Relaxed structures: Ia-3 La2O3(110) on P-4m2 Si3Ge(112) [diamond structure (110)]

1 cell of La2O3(110) on 2 of Si3Ge(112), with [1-1-1] along [20-1]; the film is strained by −3.2% and −3.5% in the plane and +3.7% along its normal. The learned potential PET-MAD placed the film on the substrate, for up to three pairs of terminations. DFT then relaxed up to 6 Å on each side of the interface, with the rest of the substrate held and the rest of the film rigid, and the same atoms of each slab alone.

The interface (24 Ge, 8 H, 40 La, 60 O and 72 Si atoms), relaxed in r2SCAN+rVV10:
204
Lattice="5.4703 7.7543 0 -5.4703 7.7543 0 0 0 57.6" pbc="T T F"
H 0.528 3.796 7.085
H -1.846 5.804 7.069
H 3.625 5.804 7.069
H -4.986 7.722 7.112
H 0.485 7.722 7.112
H -1.89 9.593 7.1
H 3.58 9.593 7.1
H 0.528 11.55 7.085
Si 1.407 3.798 8.293
Ge -2.754 5.775 8.309
Ge 2.717 5.775 8.309
Si -4.117 7.719 8.328
Si 1.353 7.719 8.328
Si -2.747 9.62 8.326
Si 2.723 9.62 8.326
Si 1.407 11.552 8.293
Ge 0.006 3.818 10.221
Si -1.374 5.774 10.248
Si -0.004 7.686 10.241
Si -1.356 9.607 10.213
Si 4.115 9.607 10.213
Ge 0.006 11.573 10.221
Si -1.374 13.529 10.248
Si -0.004 15.441 10.241
Si -4.096 7.663 12.145
Si 1.374 7.663 12.145
Si 1.366 3.836 12.188
Si -2.733 5.747 12.169
Si 2.737 5.747 12.169
Ge -2.736 9.629 12.164
Ge 2.735 9.629 12.164
Si 1.366 11.59 12.188
Si 0 3.805 14.101
Si -1.368 5.724 14.082
Ge 0 7.682 14.101
Si -1.368 9.64 14.121
Si 4.103 9.64 14.121
Si 0 11.559 14.101
Si -1.368 13.478 14.082
Ge 0 15.436 14.101
Si 1.368 3.794 16.021
Ge -2.735 5.752 16.04
Ge 2.735 5.752 16.04
Si -2.735 9.629 16.04
Si 2.735 9.629 16.04
Si 1.368 11.549 16.021
Si -4.103 7.71 16.059
Si 1.368 7.71 16.059
Ge 0 3.823 17.978
Si -1.368 5.781 17.998
Si 0 7.7 17.978
Si -1.368 9.619 17.959
Si 4.103 9.619 17.959
Ge 0 11.577 17.978
Si -1.368 13.535 17.998
Si 0 15.454 17.978
Si 1.368 3.851 19.936
Si -2.735 5.77 19.917
Si 2.735 5.77 19.917
Si -4.103 7.69 19.898
Si 1.368 7.69 19.898
Ge -2.735 9.648 19.917
Ge 2.735 9.648 19.917
Si 1.368 11.605 19.936
Si -1.368 5.76 21.836
Si -1.368 13.514 21.836
Si 0 3.841 21.855
Ge 0 7.718 21.855
Si -1.368 9.676 21.875
Si 4.103 9.676 21.875
Si 0 11.595 21.855
Ge 0 15.472 21.855
Si 1.368 3.831 23.775
Ge -2.735 5.788 23.794
Ge 2.735 5.788 23.794
Si -4.103 7.746 23.813
Si 1.368 7.746 23.813
Si -2.735 9.666 23.794
Si 2.735 9.666 23.794
Si 1.368 11.585 23.775
Ge -0.038 3.84 25.701
Si -1.352 5.83 25.747
Si 0.007 7.749 25.732
Si 4.097 9.62 25.731
Ge -0.022 11.596 25.698
Si -0.008 15.461 25.707
Si 4.079 5.791 25.791
Si -1.396 9.649 25.765
Si -2.748 5.795 27.62
Si -4.135 7.709 27.625
Si 1.383 11.638 27.606
Si 1.369 3.835 27.671
Si 2.712 5.78 27.748
Si 1.338 7.69 27.679
Ge 2.716 9.663 27.677
Ge -2.72 9.636 27.806
Si -0.378 3.877 29.203
Si -1.475 5.831 29.648
Si -1.097 9.727 29.645
Si 0.196 11.63 29.579
Si -1.261 13.442 29.603
Ge -0.016 15.415 29.552
Ge 0.07 7.674 29.683
Si 4.13 9.577 29.71
O 3.515 5.684 31.137
O 3.321 9.552 31.166
O -1.75 9.821 31.202
La -3.152 7.806 31.497
La 2.005 3.78 31.586
La 2.373 11.747 31.808
La 2.152 7.501 32.002
O 1.114 1.816 32.373
O 0.962 5.572 32.362
O -4.076 5.964 32.351
La -0.51 13.288 33.471
O 0.898 11.243 33.611
O -1.647 3.941 33.657
O -2.087 7.648 33.657
La -0.845 9.654 33.669
La -0.652 1.847 33.808
O 3.735 7.525 33.826
O -2.206 11.628 33.758
O 0.875 8.04 33.913
La -0.456 5.963 34.091
O 0.878 1.865 35.586
La 2.192 11.728 35.578
O 0.578 13.631 35.606
O 1.146 5.626 35.829
La -3.212 7.69 35.803
La 2.276 7.699 35.855
O 3.423 9.761 35.91
O -1.553 9.506 36.005
La 2.349 3.64 36.081
O -1.86 5.761 36.177
La -0.46 1.694 37.658
O 3.694 7.4 37.813
O 0.793 7.866 37.773
O 1.247 11.449 37.793
La -0.2 5.745 37.924
La -0.104 13.499 37.92
O -1.776 11.853 38.032
O 0.795 3.632 38.071
O -4.229 7.814 38.053
La -0.45 9.804 38.186
O -1.801 5.738 39.702
La 2.345 7.859 39.738
O 3.905 9.779 39.785
O -2.042 9.494 39.936
La 2.283 3.813 40
La 2.283 11.565 40.002
O 1.136 5.888 40.062
O 0.663 13.355 40.219
La -3.247 7.518 40.264
O 0.895 9.643 40.297
La -0.453 5.575 41.815
O 3.32 7.565 41.95
O -1.699 11.745 41.93
O 0.875 3.53 41.966
La -0.796 1.881 42.082
La -0.704 9.633 42.077
O -2.148 3.934 42.213
O -1.698 7.513 42.226
O -4.599 7.978 42.189
La -0.445 13.684 42.342
La 2.232 3.987 43.89
O 0.658 5.897 43.94
O 0.894 9.606 43.861
O 1.135 13.368 44.096
La -3.186 7.684 44.158
La 2.285 7.69 44.158
O -2.048 9.761 44.22
O 3.909 9.482 44.372
La 2.333 11.389 44.423
O 3.671 5.772 44.452
La -0.434 9.452 45.968
O 1.222 3.667 46.069
O -1.761 7.39 46.087
O -4.688 7.857 46.063
La -0.101 5.751 46.22
La -0.21 13.487 46.223
O -1.76 4.093 46.323
O 1.284 7.818 46.384
O 0.808 11.388 46.384
La -0.468 2.042 46.452
O 3.675 5.701 48.035
La -3.134 7.81 48.002
O -1.576 9.737 48.066
La 2.275 3.799 48.269
O 3.5 9.518 48.31
La 2.295 11.601 48.366
O 1.083 13.637 48.352
O 0.631 5.614 48.53
O 0.903 1.861 48.618
La 2.235 7.544 48.642
O 0.717 11.208 49.978
La -0.528 13.225 50.048
O -2.104 7.45 50.099
O -1.509 3.949 50.22
La -0.652 1.855 50.256
La -0.849 9.612 50.289
O 4.026 7.566 50.406
O 0.77 7.908 50.371
O -2.213 11.619 50.387
La -0.487 5.979 50.531

The strained slab of Ia-3 La2O3(110) alone (40 La and 60 O atoms), relaxed in r2SCAN+rVV10:
100
Lattice="5.4703 7.7543 0 -5.4703 7.7543 0 0 0 32" pbc="T T F"
O 3.666 5.688 6.473
La -2.956 7.931 6.51
O -1.49 9.728 6.523
La 2.385 3.816 6.715
O -3.998 5.901 6.742
O 3.255 9.502 6.689
La 2.455 11.567 6.779
O 0.786 5.515 7.01
La 2.305 7.434 6.962
O 1.117 1.756 7.112
La -0.325 13.35 8.309
O 1.008 11.303 8.517
O -1.636 3.974 8.569
O -2.059 7.59 8.591
La -0.643 1.83 8.671
La -0.678 9.634 8.722
O 3.822 7.477 8.822
O -2.056 11.675 8.825
O 0.957 7.943 8.884
La -0.347 5.918 9.007
O 0.964 1.847 10.503
La 2.288 11.732 10.549
O 0.722 13.64 10.563
O 1.216 5.593 10.765
La -3.123 7.683 10.799
La 2.387 7.655 10.809
O 3.499 9.747 10.846
O -1.481 9.469 11.018
La 2.429 3.618 11.056
O -1.751 5.735 11.114
La -0.375 1.684 12.612
O 0.879 7.856 12.726
O 1.332 11.44 12.746
O 3.779 7.39 12.767
La -0.115 5.736 12.877
La -0.018 13.49 12.874
O 0.88 3.623 13.024
O -4.144 7.804 13.007
O -1.691 11.843 12.986
La -0.365 9.795 13.139
O -1.715 5.729 14.655
La 2.431 7.849 14.692
O 3.99 9.769 14.739
O -1.957 9.485 14.89
La 2.368 3.804 14.953
O 1.221 5.879 15.015
La 2.368 11.556 14.955
La -3.162 7.509 15.218
O 0.748 13.345 15.172
O 0.98 9.634 15.251
La -0.368 5.566 16.768
O 0.961 3.52 16.92
O 3.405 7.555 16.903
O -1.613 11.736 16.884
La -0.711 1.872 17.035
La -0.619 9.623 17.031
O -4.514 7.969 17.143
O -2.063 3.925 17.167
O -1.613 7.504 17.179
La -0.36 13.675 17.296
La 2.317 3.978 18.844
O 0.979 9.597 18.814
O 0.744 5.888 18.894
La -3.101 7.674 19.111
La 2.37 7.68 19.112
O 1.221 13.358 19.05
O -1.963 9.752 19.174
O 3.994 9.473 19.325
O 3.756 5.762 19.406
La 2.418 11.38 19.377
La -0.349 9.442 20.922
O 1.307 3.658 21.022
O -1.676 7.381 21.04
O -4.603 7.847 21.017
La -0.015 5.742 21.174
La -0.125 13.477 21.176
O -1.675 4.083 21.276
O 1.369 7.808 21.337
O 0.893 11.379 21.337
La -0.383 2.032 21.406
O 3.76 5.692 22.989
La -3.049 7.801 22.956
O -1.49 9.727 23.02
La 2.36 3.79 23.222
O 3.585 9.509 23.264
La 2.381 11.591 23.32
O 1.168 13.628 23.305
O 0.716 5.604 23.484
O 0.989 1.851 23.572
La 2.32 7.534 23.596
O 0.802 11.198 24.932
La -0.443 13.216 25.002
O -2.019 7.44 25.053
La -0.567 1.846 25.209
O -1.424 3.939 25.174
La -0.764 9.603 25.242
O 0.855 7.899 25.325
O -2.127 11.61 25.341
O 4.111 7.556 25.359
La -0.402 5.969 25.485

The strained slab of Ia-3 La2O3(110) alone (40 La and 60 O atoms), relaxed in r2SCAN+rVV10:
100
Lattice="5.4703 7.7543 0 -5.4703 7.7543 0 0 0 32" pbc="T T F"
La 2.147 4.119 6.5
O -2.345 5.685 6.613
O 3.85 9.752 6.62
O 0.911 6.046 6.651
La 2.529 7.743 6.715
La -3.129 7.742 6.793
O -2.29 9.839 6.824
O 3.745 5.581 6.913
La 2.179 11.358 6.984
O 0.968 9.332 7.064
La -0.575 5.666 8.377
O -4.709 7.743 8.425
O 1.04 3.75 8.493
La -0.608 1.931 8.732
O -1.83 7.642 8.723
La -0.639 9.73 8.664
O 0.565 11.765 8.687
O -2.01 3.828 8.989
O 3.242 7.871 8.951
La -0.675 13.705 9.027
La -3.346 7.937 10.575
O 0.369 5.951 10.655
O 0.846 9.516 10.665
O -2.06 9.98 10.709
La 1.744 3.886 10.815
La 1.857 11.615 10.813
O 3.419 5.521 10.945
O 0.427 1.798 10.956
O 0.877 13.741 10.976
La 2.089 7.575 11.064
O -2.011 3.892 12.591
La -0.687 9.526 12.627
O -2.247 7.606 12.674
O 3.701 7.89 12.825
La -0.624 5.819 12.891
La -0.625 13.571 12.889
O 0.523 11.496 12.951
O 0.996 4.03 13.108
La -0.564 2.112 13.153
O 0.764 7.741 13.186
La 2.112 11.809 14.704
O 3.357 5.64 14.819
O -1.662 9.82 14.839
O 0.783 13.855 14.855
La -3.015 7.749 14.971
La 2.363 7.752 14.966
O 0.788 1.652 15.078
O -1.664 5.696 15.103
O 3.357 9.871 15.115
La 2.104 3.7 15.232
O 0.765 7.778 16.75
O 1 11.487 16.829
La -0.573 13.397 16.779
La -0.625 1.946 17.047
O 0.523 4.016 16.986
La -0.627 9.695 17.047
O 3.707 7.623 17.109
La -0.675 5.995 17.312
O -2.25 7.902 17.261
O -2.012 11.613 17.341
La 2.119 7.936 18.86
O 0.865 1.764 18.975
O 3.435 9.985 19.015
O 0.412 13.69 18.995
La 1.859 3.885 19.125
La 1.762 11.64 19.122
O -2.035 5.532 19.234
O 0.864 5.998 19.272
O 0.418 9.571 19.255
La -3.361 7.58 19.388
La -0.688 1.769 20.933
O -1.983 11.623 20.88
O 3.232 7.604 20.958
O -1.767 7.889 21.146
O 0.514 3.736 21.224
La -0.648 5.801 21.18
La -0.609 13.579 21.195
La -0.55 9.86 21.429
O 1.014 11.782 21.436
O -4.696 7.742 21.493
La 2.084 4.041 22.973
O 0.778 6.08 23.099
O 3.777 9.827 23.137
O -2.08 5.62 23.156
La 2.399 7.779 23.236
La -3.11 7.719 23.321
O 3.791 5.735 23.387
O -2.089 9.864 23.431
O 0.731 9.449 23.472
La 2.051 11.518 23.671
O -4.829 7.648 24.892
O 0.986 3.647 24.972
La -0.546 5.573 25.014
La -0.646 1.963 25.216
La -0.711 9.693 25.224
O -1.5 7.635 25.301
O 0.229 11.784 25.275
O 3.199 7.866 25.43
O -1.938 3.838 25.479
La -0.803 13.828 25.485
